Relaxed structures from a DFT study of these cases:
- tricarbonyl(trimethylenemethane)ruthenium adsorbed on a full inhibitor layer of acetic acid (bound by AcOH + OH* → C2H3O2* + H2O; 4.5 per nm²) on hydroxylated monoclinic ZrO2(-111), with 4.5 bridging OH per nm²
- the reaction [C2H3O2]* + Ru(tmm)(CO)3 → [C2H3O2]Ru(tmm)(CO)2* + CO (Ru(tmm)(CO)3 = tricarbonyl(trimethylenemethane)ruthenium) at a full inhibitor layer of acetic acid (bound by AcOH + OH* → C2H3O2* + H2O; 4.5 per nm²) on hydroxylated monoclinic ZrO2(-111), with 4.5 bridging OH per nm²
- the reaction Ru(tmm)(CO)3 → Ru(tmm)(CO)2* + CO (Ru(tmm)(CO)3 = tricarbonyl(trimethylenemethane)ruthenium) at a full inhibitor layer of acetic acid (bound by AcOH + OH* → C2H3O2* + H2O; 4.5 per nm²) on hydroxylated monoclinic ZrO2(-111), with 4.5 bridging OH per nm²
- tricarbonyl(trimethylenemethane)ruthenium adsorbed on a full inhibitor layer of acetic acid (bound by AcOH + OH* → C2H3O2* + H2O; 4.5 per nm²), less one molecule per cell, on hydroxylated monoclinic ZrO2(-111), with 4.5 bridging OH per nm²
- the reaction O-H* + Ru(tmm)(CO)3 → O-Ru(CO)3(tmm·H)* (Ru(tmm)(CO)3 = tricarbonyl(trimethylenemethane)ruthenium) at a full inhibitor layer of acetic acid (bound by AcOH + OH* → C2H3O2* + H2O; 4.5 per nm²), less one molecule per cell, on hydroxylated monoclinic ZrO2(-111), with 4.5 bridging OH per nm²
- the reaction [C2H3O2]* + Ru(tmm)(CO)3 → [C2H3O2]Ru(tmm)(CO)2* + CO (Ru(tmm)(CO)3 = tricarbonyl(trimethylenemethane)ruthenium) at a full inhibitor layer of acetic acid (bound by AcOH + OH* → C2H3O2* + H2O; 4.5 per nm²), less one molecule per cell, on hydroxylated monoclinic ZrO2(-111), with 4.5 bridging OH per nm²
- the reaction Ru(tmm)(CO)3 → Ru(tmm)(CO)2* + CO (Ru(tmm)(CO)3 = tricarbonyl(trimethylenemethane)ruthenium) at a full inhibitor layer of acetic acid (bound by AcOH + OH* → C2H3O2* + H2O; 4.5 per nm²), less one molecule per cell, on hydroxylated monoclinic ZrO2(-111), with 4.5 bridging OH per nm²

They can include metastable forms and reference structures, such as a clean host or a free molecule. Learned potentials proposed many of the starting structures, and made any amorphous part.

A slab (C17H28O86RuZr36), relaxed in r2SCAN+rVV10 with the first 45 atoms held:
168
Lattice="11.9703 0 0 -4.9808 11.1149 0 0 0 30" pbc="T T F"
H 0.136 2.003 6.001
H 6.455 5.707 6.001
H 0.808 9.414 6
H 7.439 2.711 6.131
H 1.79 6.416 6.131
H -3.862 10.115 6.135
O -0.314 2.757 6.399
O 6.005 6.461 6.4
O 0.357 10.167 6.4
O 7.946 3.331 6.665
O 2.297 7.037 6.664
O -3.355 10.739 6.665
O 10.665 0.424 7.316
O 5.014 4.129 7.315
O -0.636 7.834 7.316
O 4.149 0.677 7.63
O 8.146 0.699 7.563
Zr 9.684 2.355 7.648
O -1.501 4.382 7.631
O 2.496 4.404 7.561
Zr 4.033 6.059 7.648
O -3.155 8.109 7.562
O 4.819 8.087 7.63
Zr -1.617 9.764 7.648
Zr 3.741 2.632 8.046
Zr -1.91 6.337 8.046
Zr 4.411 10.042 8.046
Zr 6.226 0.108 8.101
Zr 0.575 3.813 8.1
Zr 6.894 7.518 8.101
O 1.751 2.014 8.175
O 8.07 5.719 8.178
O 2.42 9.424 8.178
Zr 0.501 0.4 8.405
Zr 6.821 4.106 8.405
Zr 1.17 7.811 8.405
O 5.89 2.14 8.743
O 0.24 5.845 8.743
O 6.559 9.55 8.743
O -0.659 2.231 9.026
O 5.661 5.936 9.027
O 0.01 9.641 9.027
O 8.57 3.07 9.241
O 2.919 6.775 9.241
O -2.731 10.48 9.241
O 3.81 3.007 9.982
O -1.849 6.727 9.98
O 4.466 10.433 9.985
O 6.689 0.188 10.325
O 1.022 3.904 10.305
O 7.342 7.594 10.309
O 0.24 0.32 10.537
O 6.567 4.019 10.545
O 0.913 7.723 10.546
Zr 5.563 2.027 10.85
Zr -0.094 5.742 10.852
Zr 6.205 9.452 10.863
O 4.253 0.463 11.033
O -1.416 4.177 11.024
O 4.918 7.868 11.047
Zr -0.285 2.337 11.156
Zr 6.055 6.042 11.173
Zr 0.404 9.737 11.174
Zr -2.675 10.958 11.236
Zr 8.613 3.576 11.271
Zr 2.973 7.247 11.276
O 9.74 1.751 11.438
O 4.099 5.437 11.413
O -1.549 9.137 11.439
Zr 2.783 3.881 11.547
Zr 8.451 0.148 11.598
Zr -2.885 7.55 11.563
O 1.806 1.875 11.831
O 8.094 5.585 11.9
O 2.485 9.261 11.88
O 7.308 1.995 12.109
O 1.646 5.695 12.097
O -3.99 9.402 12.055
O 4.562 2.925 12.444
O -1.153 6.585 12.435
O 5.193 10.31 12.447
O -0.175 2.884 13.167
O 6.101 6.496 13.213
O 0.503 10.24 13.184
O -2.319 11.087 13.413
O 8.918 3.703 13.489
O 3.31 7.333 13.473
O 2.456 3.761 13.615
O 8.082 0.017 13.708
O -3.196 7.496 13.676
Zr 1.543 1.79 13.933
O 0.238 0.243 14.029
Zr 2.256 9.116 14.008
Zr 7.766 5.538 14.142
O 0.848 7.62 14.093
Zr -3.608 9.505 14.225
Zr 7.713 2.029 14.27
Zr 2.047 5.735 14.335
Zr 4.539 3.314 14.393
O 6.573 3.865 14.373
Zr -1.111 7.056 14.366
Zr 5.264 10.733 14.459
O 6.472 8.899 14.626
O 5.768 1.478 14.697
O 9.796 1.632 14.669
Zr -1.343 3.647 14.686
O 0.061 5.242 14.707
Zr -0.634 11.029 14.679
O 4.105 5.298 14.837
Zr 5.084 7.285 14.834
O -1.569 9.083 14.891
O 3.282 1.762 15.09
O -2.381 5.512 15.146
O 4.006 9.154 15.133
O 0.598 2.721 15.766
O 6.729 6.365 15.833
O 1.189 9.953 15.769
O 2.13 6.971 16.177
O 2.074 4.308 16.323
O -3.632 10.307 16.253
O 7.996 2.148 16.487
H 6.14 3.958 16.459
O 6.212 10.983 16.546
C 1.199 3.491 16.625
O 9.967 3.173 16.757
O 4.208 7.053 16.937
C 0.781 10.395 16.899
C -4.584 10.798 16.942
O -0.33 10.97 16.948
C 9.047 2.403 17.147
C 2.97 6.981 17.12
H 4.62 4.492 17.241
C -3.03 7.442 17.31
O -1.902 7.631 17.264
C 5.603 4.046 17.4
H 8.304 4.435 17.434
H 5.479 3.037 17.812
Ru 7.201 6.918 17.885
H 2.605 9.817 17.854
C 0.758 3.406 18.058
C 5.983 8.464 18.073
C 1.635 10.239 18.111
H 0.077 2.58 18.221
H 1.623 0.71 18.339
H 0.244 4.341 18.295
C 7.838 4.884 18.293
C 0.778 0.021 18.36
H 9.463 0.726 18.354
C 6.411 4.826 18.38
C 9.179 1.771 18.502
C 2.435 6.879 18.522
H 6.742 0.104 18.569
H 1.394 7.192 18.553
O 5.277 9.212 18.57
H 1.635 3.331 18.702
H 2.473 5.824 18.806
H 1.12 9.604 18.833
H -3.843 10.228 18.849
H -0.053 0.437 18.923
H 8.223 1.799 19.023
H 9.945 2.269 19.093
H 8.44 4.882 19.196
H 4.684 5.762 19.204
H 3.037 7.455 19.223
C 5.756 5.657 19.286
C 7.825 7.388 19.56
H 6.182 5.892 20.253
O 8.257 7.69 20.58

A slab (C17H28O86RuZr36), relaxed in r2SCAN+rVV10 with the first 45 atoms held:
168
Lattice="11.9703 0 0 -4.9808 11.1149 0 0 0 30" pbc="T T F"
H 0.136 2.003 6.001
H 6.455 5.707 6.001
H 0.808 9.414 6
H 7.439 2.711 6.131
H 1.79 6.416 6.131
H -3.862 10.115 6.135
O -0.314 2.757 6.399
O 6.005 6.461 6.4
O 0.357 10.167 6.4
O 7.946 3.331 6.665
O 2.297 7.037 6.664
O -3.355 10.739 6.665
O 10.665 0.424 7.316
O 5.014 4.129 7.315
O -0.636 7.834 7.316
O 4.149 0.677 7.63
O 8.146 0.699 7.563
Zr 9.684 2.355 7.648
O -1.501 4.382 7.631
O 2.496 4.404 7.561
Zr 4.033 6.059 7.648
O -3.155 8.109 7.562
O 4.819 8.087 7.63
Zr -1.617 9.764 7.648
Zr 3.741 2.632 8.046
Zr -1.91 6.337 8.046
Zr 4.411 10.042 8.046
Zr 6.226 0.108 8.101
Zr 0.575 3.813 8.1
Zr 6.894 7.518 8.101
O 1.751 2.014 8.175
O 8.07 5.719 8.178
O 2.42 9.424 8.178
Zr 0.501 0.4 8.405
Zr 6.821 4.106 8.405
Zr 1.17 7.811 8.405
O 5.89 2.14 8.743
O 0.24 5.845 8.743
O 6.559 9.55 8.743
O -0.659 2.231 9.026
O 5.661 5.936 9.027
O 0.01 9.641 9.027
O 8.57 3.07 9.241
O 2.919 6.775 9.241
O -2.731 10.48 9.241
O 3.806 3.003 9.988
O -1.849 6.722 9.98
O 4.462 10.428 9.987
O 6.685 0.188 10.329
O 1.028 3.9 10.309
O 7.341 7.593 10.313
O 0.242 0.322 10.538
O 6.569 4.021 10.543
O 0.912 7.722 10.544
Zr 5.556 2.035 10.862
Zr -0.088 5.738 10.852
Zr 6.201 9.454 10.868
O 4.253 0.465 11.049
O -1.409 4.173 11.031
O 4.917 7.866 11.057
Zr -0.276 2.337 11.159
Zr 6.051 6.042 11.169
Zr 0.406 9.741 11.168
Zr -2.678 10.958 11.24
Zr 8.62 3.555 11.254
Zr 2.967 7.24 11.27
O 9.745 1.742 11.426
O 4.095 5.439 11.399
O -1.552 9.139 11.425
Zr 8.449 0.147 11.603
Zr 2.791 3.881 11.568
Zr -2.88 7.564 11.558
O 1.81 1.872 11.845
O 8.114 5.572 11.886
O 2.478 9.257 11.881
O 7.309 1.999 12.105
O 1.645 5.692 12.106
O -3.993 9.406 12.059
O -1.138 6.602 12.429
O 4.577 2.948 12.464
O 5.191 10.307 12.452
O -0.181 2.869 13.173
O 6.11 6.457 13.207
O 0.481 10.201 13.188
O -2.326 11.067 13.421
O 8.918 3.676 13.47
O 3.304 7.324 13.463
O 2.461 3.759 13.636
O 8.069 0.022 13.706
O -3.2 7.493 13.667
Zr 1.537 1.781 13.946
O 0.225 0.233 14.037
Zr 7.815 5.477 14.045
Zr 2.234 9.119 14.004
O 0.862 7.599 14.154
Zr -3.607 9.509 14.243
Zr 7.7 2.035 14.289
Zr 4.54 3.317 14.441
O 6.573 3.894 14.441
Zr 2.045 5.725 14.382
Zr -1.109 7.047 14.361
Zr 5.251 10.738 14.473
O 6.478 8.849 14.634
O 5.757 1.46 14.653
O 9.773 1.624 14.694
Zr -1.337 3.633 14.702
O 0.067 5.228 14.721
Zr -0.636 11.024 14.69
O 4.133 5.309 14.842
Zr 5.014 7.3 14.777
O -1.584 9.059 14.931
O 3.274 1.74 15.084
O -2.361 5.499 15.09
O 3.995 9.15 15.087
O 0.576 2.713 15.773
O 6.918 6.484 15.843
H 7.33 7.362 15.821
O 1.2 9.954 15.769
O 2.26 6.94 16.21
O 2.081 4.277 16.309
O -3.7 10.322 16.264
O 7.911 2.286 16.461
O 6.115 10.904 16.535
C 1.186 3.489 16.629
O 9.918 3.22 16.742
O 4.366 7.066 16.877
C 0.762 10.342 16.91
C -4.676 10.779 16.95
O -0.34 10.941 16.939
O 4.97 3.131 17.011
H -2.153 7.732 16.984
C 3.146 6.913 17.123
C 8.939 2.547 17.159
H -2.236 5.33 17.513
C 5.372 2.535 17.884
C -2.627 7.932 17.939
H 2.577 9.8 17.895
C 0.733 3.444 18.056
C 1.553 10.078 18.141
H -0.003 2.668 18.223
Ru 7.399 6.799 18.241
H -2.62 8.973 18.227
H 0.288 4.415 18.29
C 0.634 0.052 18.361
H 1.536 0.665 18.366
H 9.217 0.92 18.456
C 8.985 1.986 18.547
C 9.294 5.572 18.468
C 2.723 6.686 18.54
C 6.162 8.182 18.526
H 1.645 6.777 18.647
H 1.601 3.318 18.705
H 1.075 9.258 18.683
H -0.198 0.56 18.84
H 3.026 5.672 18.812
H 1.525 10.957 18.784
C -2.625 6.912 18.931
O 5.433 8.985 18.925
H -4.123 10.26 18.924
H 8.012 2.081 19.027
C 6.203 5.568 18.982
H 9.758 2.465 19.143
H 9.209 4.773 19.194
H 3.248 7.37 19.206
O 5.503 4.872 19.583
C 8.475 7.181 20.051
H -3.574 8.201 20.413
H 8.361 6.417 20.811

A slab (C16H28O85RuZr36), relaxed in r2SCAN+rVV10 with the first 45 atoms held:
166
Lattice="11.9703 0 0 -4.9808 11.1149 0 0 0 30" pbc="T T F"
H 0.136 2.003 6.001
H 6.455 5.707 6.001
H 0.808 9.414 6
H 7.439 2.711 6.131
H 1.79 6.416 6.131
H -3.862 10.115 6.135
O -0.314 2.757 6.399
O 6.005 6.461 6.4
O 0.357 10.167 6.4
O 7.946 3.331 6.665
O 2.297 7.037 6.664
O -3.355 10.739 6.665
O 10.665 0.424 7.316
O 5.014 4.129 7.315
O -0.636 7.834 7.316
O 4.149 0.677 7.63
O 8.146 0.699 7.563
Zr 9.684 2.355 7.648
O -1.501 4.382 7.631
O 2.496 4.404 7.561
Zr 4.033 6.059 7.648
O -3.155 8.109 7.562
O 4.819 8.087 7.63
Zr -1.617 9.764 7.648
Zr 3.741 2.632 8.046
Zr -1.91 6.337 8.046
Zr 4.411 10.042 8.046
Zr 6.226 0.108 8.101
Zr 0.575 3.813 8.1
Zr 6.894 7.518 8.101
O 1.751 2.014 8.175
O 8.07 5.719 8.178
O 2.42 9.424 8.178
Zr 0.501 0.4 8.405
Zr 6.821 4.106 8.405
Zr 1.17 7.811 8.405
O 5.89 2.14 8.743
O 0.24 5.845 8.743
O 6.559 9.55 8.743
O -0.659 2.231 9.026
O 5.661 5.936 9.027
O 0.01 9.641 9.027
O 8.57 3.07 9.241
O 2.919 6.775 9.241
O -2.731 10.48 9.241
O 3.805 3 9.987
O -1.85 6.723 9.98
O 4.461 10.424 9.988
O 6.686 0.186 10.328
O 1.027 3.897 10.308
O 7.34 7.595 10.315
O 0.242 0.322 10.538
O 6.569 4.02 10.543
O 0.912 7.723 10.545
Zr 5.56 2.031 10.855
Zr -0.091 5.739 10.853
Zr 6.202 9.454 10.869
O -1.408 4.172 11.037
O 4.255 0.465 11.054
O 4.916 7.866 11.063
Zr -0.276 2.335 11.159
Zr 6.051 6.041 11.168
Zr 0.406 9.741 11.171
Zr -2.677 10.956 11.242
Zr 8.62 3.553 11.254
Zr 2.965 7.238 11.272
O 9.744 1.741 11.423
O 4.093 5.436 11.396
O -1.552 9.142 11.425
Zr 8.45 0.146 11.606
Zr 2.785 3.882 11.563
Zr -2.881 7.568 11.56
O 1.811 1.868 11.848
O 8.118 5.573 11.882
O 2.476 9.255 11.886
O 7.306 1.997 12.105
O 1.642 5.691 12.103
O -3.992 9.411 12.064
O -1.135 6.61 12.429
O 4.575 2.946 12.454
O 5.197 10.315 12.452
O -0.18 2.853 13.175
O 6.107 6.443 13.203
O 0.475 10.198 13.196
O -2.323 11.066 13.436
O 8.92 3.668 13.467
O 3.302 7.312 13.464
O 2.463 3.759 13.633
O 8.065 0.021 13.708
O -3.198 7.495 13.666
Zr 1.541 1.779 13.951
Zr 7.82 5.474 14.036
Zr 2.229 9.115 14.009
O 0.234 0.227 14.084
O 0.862 7.594 14.169
Zr 7.704 2.037 14.295
Zr -3.61 9.507 14.262
Zr 4.548 3.311 14.414
O 6.571 3.895 14.431
Zr 2.044 5.718 14.394
Zr -1.112 7.046 14.363
Zr 5.244 10.73 14.476
O 6.468 8.836 14.609
O 5.754 1.468 14.665
O 9.772 1.617 14.699
Zr -1.332 3.627 14.703
O 0.066 5.224 14.713
Zr -0.631 11.027 14.705
Zr 5.012 7.294 14.769
O 4.137 5.293 14.86
O -1.592 9.056 14.956
O 3.281 1.752 15.1
O -2.356 5.492 15.075
O 3.99 9.143 15.082
O 0.583 2.708 15.766
O 6.953 6.487 15.826
H 7.328 7.38 15.809
O 1.2 9.958 15.769
O 2.286 6.941 16.213
O 2.059 4.297 16.311
O -3.762 10.23 16.322
O 7.918 2.363 16.44
O 6.053 10.831 16.549
C 1.206 3.462 16.632
O 9.961 3.206 16.751
O 4.393 7.07 16.871
C 0.753 10.319 16.918
C -4.75 10.682 16.992
O -0.342 10.925 16.954
C 3.178 6.891 17.12
C 8.943 2.584 17.153
H -2.149 7.985 17.173
H -1.904 5.509 17.371
H 2.565 9.769 17.9
C 0.83 3.322 18.073
C -2.671 7.961 18.126
C 1.53 10 18.146
H 0.083 2.553 18.216
Ru 7.517 6.562 18.183
C -2.399 5.565 18.329
H 0.431 4.282 18.409
C -4.476 11.038 18.424
H 1.469 0.423 18.505
H 9.083 0.948 18.462
C 8.932 2.028 18.545
C 6.426 5.072 18.543
C 2.772 6.604 18.531
H 1.69 6.615 18.638
C 6.208 7.813 18.648
H -2.819 8.932 18.573
H 1.072 9.126 18.616
H 1.729 3.115 18.656
H 11.672 0.528 18.835
O 5.766 4.161 18.801
H 3.149 5.609 18.781
H 1.464 10.828 18.85
H 9.581 4.672 18.938
H 7.962 2.202 19.009
C -2.553 6.819 18.967
H -4.424 10.115 19.001
H 9.732 2.448 19.151
H 3.245 7.312 19.21
O 5.498 8.569 19.161
C 8.493 6.799 20.075
H 8.263 7.732 20.577
H 8.471 5.92 20.709

A slab (C10H22O83Zr36), relaxed in r2SCAN+rVV10 with the first 45 atoms held:
151
Lattice="11.9703 0 0 -4.9808 11.1149 0 0 0 27.5" pbc="T T F"
H 0.136 2.003 6.001
H 6.455 5.707 6.001
H 0.808 9.414 6
H 7.439 2.711 6.131
H 1.79 6.416 6.131
H -3.862 10.115 6.135
O -0.314 2.757 6.399
O 6.005 6.461 6.4
O 0.357 10.167 6.4
O 7.946 3.331 6.665
O 2.297 7.037 6.664
O -3.355 10.739 6.665
O 10.665 0.424 7.316
O 5.014 4.129 7.315
O -0.636 7.834 7.316
O 4.149 0.677 7.63
O 8.146 0.699 7.563
Zr 9.684 2.355 7.648
O -1.501 4.382 7.631
O 2.496 4.404 7.561
Zr 4.033 6.059 7.648
O -3.155 8.109 7.562
O 4.819 8.087 7.63
Zr -1.617 9.764 7.647
Zr 3.741 2.632 8.046
Zr -1.91 6.337 8.046
Zr 4.411 10.042 8.046
Zr 6.226 0.108 8.101
Zr 0.575 3.813 8.1
Zr 6.894 7.518 8.101
O 1.751 2.014 8.175
O 8.07 5.719 8.178
O 2.42 9.424 8.178
Zr 0.501 0.4 8.405
Zr 6.821 4.106 8.405
Zr 1.17 7.811 8.405
O 5.89 2.14 8.743
O 0.24 5.845 8.743
O 6.559 9.55 8.743
O -0.659 2.231 9.026
O 5.661 5.936 9.027
O 0.01 9.641 9.027
O 8.57 3.07 9.241
O 2.919 6.775 9.241
O -2.731 10.48 9.241
O 3.8 2.999 9.987
O -1.846 6.723 9.98
O 4.458 10.425 9.987
O 6.685 0.187 10.328
O 1.028 3.897 10.312
O 7.34 7.599 10.309
O 0.242 0.321 10.537
O 6.566 4.014 10.544
O 0.917 7.724 10.545
Zr 5.559 2.03 10.853
Zr -0.088 5.742 10.858
Zr 6.201 9.455 10.872
O -1.404 4.176 11.043
O 4.256 0.461 11.06
O 4.912 7.871 11.062
Zr -0.278 2.335 11.158
Zr 6.053 6.04 11.157
Zr 0.407 9.741 11.167
Zr -2.678 10.947 11.243
Zr 8.621 3.554 11.256
Zr 2.967 7.232 11.275
O 9.74 1.745 11.416
O 4.092 5.429 11.396
O -1.547 9.141 11.417
Zr 8.451 0.151 11.606
Zr 2.779 3.881 11.572
Zr -2.879 7.572 11.555
O 1.809 1.859 11.852
O 8.126 5.575 11.862
O 2.477 9.254 11.895
O 7.307 1.995 12.114
O 1.64 5.69 12.113
O -3.993 9.409 12.062
O 4.553 2.922 12.447
O -1.116 6.632 12.436
O 5.203 10.352 12.447
O -0.194 2.815 13.179
O 6.106 6.453 13.168
O 0.473 10.188 13.203
O -2.337 11.036 13.446
O 8.945 3.669 13.467
O 3.297 7.298 13.472
O 8.074 0.032 13.711
O 2.456 3.755 13.654
O -3.191 7.491 13.652
Zr 1.536 1.755 13.943
Zr 7.825 5.481 14.017
Zr 2.239 9.109 14.011
O 0.248 0.208 14.181
Zr 7.713 2.051 14.3
O 6.563 3.871 14.329
O 0.88 7.591 14.27
Zr -3.633 9.467 14.294
Zr 4.555 3.298 14.399
Zr 2.057 5.717 14.432
Zr -1.114 7.044 14.379
O 6.414 8.851 14.495
Zr 5.231 10.73 14.48
O 5.768 1.466 14.713
Zr -1.314 3.642 14.72
O 0.069 5.221 14.692
Zr -0.635 11.007 14.705
O 9.759 1.625 14.79
Zr 5.046 7.301 14.755
O 4.135 5.26 14.896
O -1.591 9.054 14.987
O 3.275 1.733 15.107
O -2.361 5.5 15.089
O 3.977 9.149 15.097
O 0.586 2.692 15.731
O 6.826 6.389 15.672
O 1.196 9.965 15.77
O 2.447 6.932 16.262
O 7.959 2.644 16.433
O 1.995 4.301 16.398
O -3.874 9.94 16.413
H 6.69 5.942 16.51
C 1.357 3.267 16.616
O 5.979 10.681 16.597
O 10.044 3.355 16.828
O 4.555 7.107 16.941
C 0.779 10.343 16.921
O -0.318 10.942 16.983
C 7.077 10.307 17.079
C 8.963 2.818 17.187
C 3.336 6.896 17.167
H 2.03 1.638 17.754
H 2.656 9.962 17.846
C 1.454 2.553 17.926
C 1.604 10.035 18.123
H 0.454 2.263 18.252
H 1.284 9.061 18.505
H 9.226 1.279 18.584
C 8.87 2.315 18.599
C 2.921 6.58 18.574
C 7.198 10.242 18.578
H 1.955 3.161 18.675
H 1.839 6.594 18.679
H 3.28 5.573 18.799
H 7.84 2.319 18.948
H 6.836 9.258 18.89
H -3.734 10.337 18.888
H 1.444 10.779 18.899
H 6.572 10.997 19.05
H 9.514 2.89 19.261
H 3.397 7.266 19.275

A slab (C17H28O86RuZr36), relaxed in r2SCAN+rVV10 with the first 45 atoms held:
168
Lattice="11.9703 0 0 -4.9808 11.1149 0 0 0 30" pbc="T T F"
H 0.136 2.003 6.001
H 6.455 5.707 6.001
H 0.808 9.414 6
H 7.439 2.711 6.131
H 1.79 6.416 6.131
H -3.862 10.115 6.135
O -0.314 2.757 6.399
O 6.005 6.461 6.4
O 0.357 10.167 6.4
O 7.946 3.331 6.665
O 2.297 7.037 6.664
O -3.355 10.739 6.665
O 10.665 0.424 7.316
O 5.014 4.129 7.315
O -0.636 7.834 7.316
O 4.149 0.677 7.63
O 8.146 0.699 7.563
Zr 9.684 2.355 7.648
O -1.501 4.382 7.631
O 2.496 4.404 7.561
Zr 4.033 6.059 7.648
O -3.155 8.109 7.562
O 4.819 8.087 7.63
Zr -1.617 9.764 7.648
Zr 3.741 2.632 8.046
Zr -1.91 6.337 8.046
Zr 4.411 10.042 8.046
Zr 6.226 0.108 8.101
Zr 0.575 3.813 8.1
Zr 6.894 7.518 8.101
O 1.751 2.014 8.175
O 8.07 5.719 8.178
O 2.42 9.424 8.178
Zr 0.501 0.4 8.405
Zr 6.821 4.106 8.405
Zr 1.17 7.811 8.405
O 5.89 2.14 8.743
O 0.24 5.845 8.743
O 6.559 9.55 8.743
O -0.659 2.231 9.026
O 5.661 5.936 9.027
O 0.01 9.641 9.027
O 8.57 3.07 9.241
O 2.919 6.775 9.241
O -2.731 10.48 9.241
O 3.798 2.991 9.995
O -1.847 6.72 9.981
O 4.46 10.427 9.986
O 6.679 0.191 10.323
O 1.032 3.891 10.322
O 7.343 7.599 10.311
O 0.244 0.325 10.536
O 6.566 4.014 10.544
O 0.915 7.72 10.545
Zr 5.55 2.034 10.867
Zr -0.092 5.742 10.867
Zr 6.204 9.455 10.875
O 4.252 0.462 11.063
O -1.402 4.172 11.056
Zr 6.059 6.038 11.148
O 4.913 7.876 11.064
Zr -0.271 2.337 11.162
Zr 0.405 9.742 11.152
Zr -2.683 10.95 11.248
Zr 8.62 3.552 11.253
Zr 2.97 7.227 11.262
O 9.739 1.751 11.409
O 4.092 5.427 11.382
O -1.548 9.142 11.414
Zr 8.452 0.161 11.597
Zr 2.792 3.869 11.588
Zr -2.868 7.57 11.564
O 1.799 1.853 11.88
O 8.132 5.572 11.864
O 2.476 9.26 11.868
O 7.303 1.992 12.111
O 1.647 5.682 12.122
O -3.993 9.415 12.063
O -1.113 6.626 12.44
O 5.214 10.384 12.446
O 4.564 2.924 12.485
O -0.206 2.792 13.199
O 6.108 6.434 13.152
O 0.46 10.189 13.191
O 3.292 7.311 13.442
O -2.351 11.033 13.447
O 8.917 3.652 13.467
O 8.065 0.021 13.703
O 2.448 3.738 13.663
O -3.18 7.501 13.667
Zr 1.53 1.764 13.986
Zr 7.808 5.475 14.012
Zr 2.242 9.102 13.969
O 0.878 7.589 14.239
O 0.262 0.211 14.308
Zr 7.695 2.028 14.305
Zr -3.648 9.463 14.306
O 6.567 3.86 14.389
Zr 2.057 5.717 14.397
Zr -1.114 7.042 14.413
O 6.384 8.841 14.395
Zr 4.542 3.308 14.468
Zr 5.224 10.72 14.486
O 5.759 1.436 14.711
Zr -1.351 3.633 14.708
O 0.067 5.208 14.7
Zr 5.037 7.303 14.722
Zr -0.638 10.997 14.685
O 9.749 1.614 14.794
O 4.128 5.297 14.818
O -1.598 9.099 15.022
O 3.27 1.699 15.13
O -2.373 5.497 15.058
O 3.954 9.142 15.085
O 6.807 6.396 15.669
O 1.168 9.92 15.73
O 0.528 2.752 15.808
O 2.069 4.28 16.337
O 2.412 6.922 16.264
H 6.592 5.867 16.444
O -4 9.586 16.436
O 7.857 2.365 16.503
C 1.112 3.558 16.645
O 5.908 10.464 16.609
O 9.813 3.423 16.741
O 4.534 7.103 16.902
C -0.649 7.421 16.923
C 1.039 10.39 16.903
O 4.916 3.499 17.012
C 6.903 9.855 17.077
O -0.052 10.979 17.14
C 8.836 2.77 17.194
C 3.318 6.897 17.152
H 2.987 9.734 17.431
C 4.658 2.625 17.733
C 2.14 10.244 17.887
C 0.557 3.658 18.036
O -0.473 7.803 17.968
O 1.325 0.86 18.093
H 0.041 4.62 18.108
H 7.414 0.127 18.215
C 2.461 0.953 18.248
H -0.143 2.861 18.257
H 6.318 8.378 18.442
C 6.818 9.35 18.488
C 2.934 6.591 18.569
C 8.849 2.44 18.658
H 1.383 3.666 18.748
H 3.064 5.513 18.699
Ru 4.235 1.162 18.813
H 9.43 1.52 18.778
H 1.89 6.83 18.758
H 1.778 9.701 18.762
H 7.81 9.219 18.916
H 7.841 2.27 19.024
H 6.212 10.018 19.099
H 9.346 3.225 19.226
H 3.59 7.104 19.269
H 6.599 0.414 20.357
C 5.882 1.226 20.385
H -0.318 9.949 20.428
C -0.975 10.808 20.506
H 6.29 2.213 20.568
C 3.658 2.071 20.684
C 4.562 0.96 20.848
H 4.045 3.071 20.844
H -2.003 10.596 20.775
H 2.615 1.931 20.944
